Relaxed crystal structures

K2PtAs2Se6 (P-3), relaxed in r2SCAN+rVV10:
{"group": "P-3", "cell": {"a": 6.823, "c": 7.28}, "sites": [["K", "2d", "1/3", "2/3", 0.4119], ["Pt", "1a", 0, 0, 0], ["As", "2d", "1/3", "2/3", 0.9598], ["Se", "6g", 0.0986, 0.3267, 0.7869]]}

IrAsSe (P213), relaxed in r2SCAN+rVV10:
{"group": "P2_13", "cell": {"a": 5.954}, "sites": [["Ir", "4a", 0.0048, 0.0048, 0.0048], ["As", "4a", 0.6193, 0.6193, 0.6193], ["Se", "4a", 0.3829, 0.3829, 0.3829]]}

Cs2SnAs2Se9 (P21), relaxed in r2SCAN+rVV10:
{"group": "P2_1", "cell": {"a": 7.137, "b": 17.52, "c": 7.746, "beta": 116.39}, "sites": [["Cs", "2a", 0.0801, 0, 0.0065], ["Cs", "2a", 0.2993, 0.2326, 0.737], ["Sn", "2a", 0.3272, 0.6289, 0.6211], ["As", "2a", 0.1816, 0.4377, 0.5572], ["As", "2a", 0.373, 0.8478, 0.6673], ["Se", "2a", 0.0402, 0.0429, 0.5002], ["Se", "2a", 0.1932, 0.6912, 0.2654], ["Se", "2a", 0.2014, 0.7513, 0.7494], ["Se", "2a", 0.2652, 0.8224, 0.3267], ["Se", "2a", 0.2676, 0.3033, 0.1698], ["Se", "2a", 0.2787, 0.1772, 0.2792], ["Se", "2a", 0.3779, 0.4403, 0.916], ["Se", "2a", 0.4038, 0.5711, 0.974], ["Se", "2a", 0.4373, 0.5005, 0.4902]]}
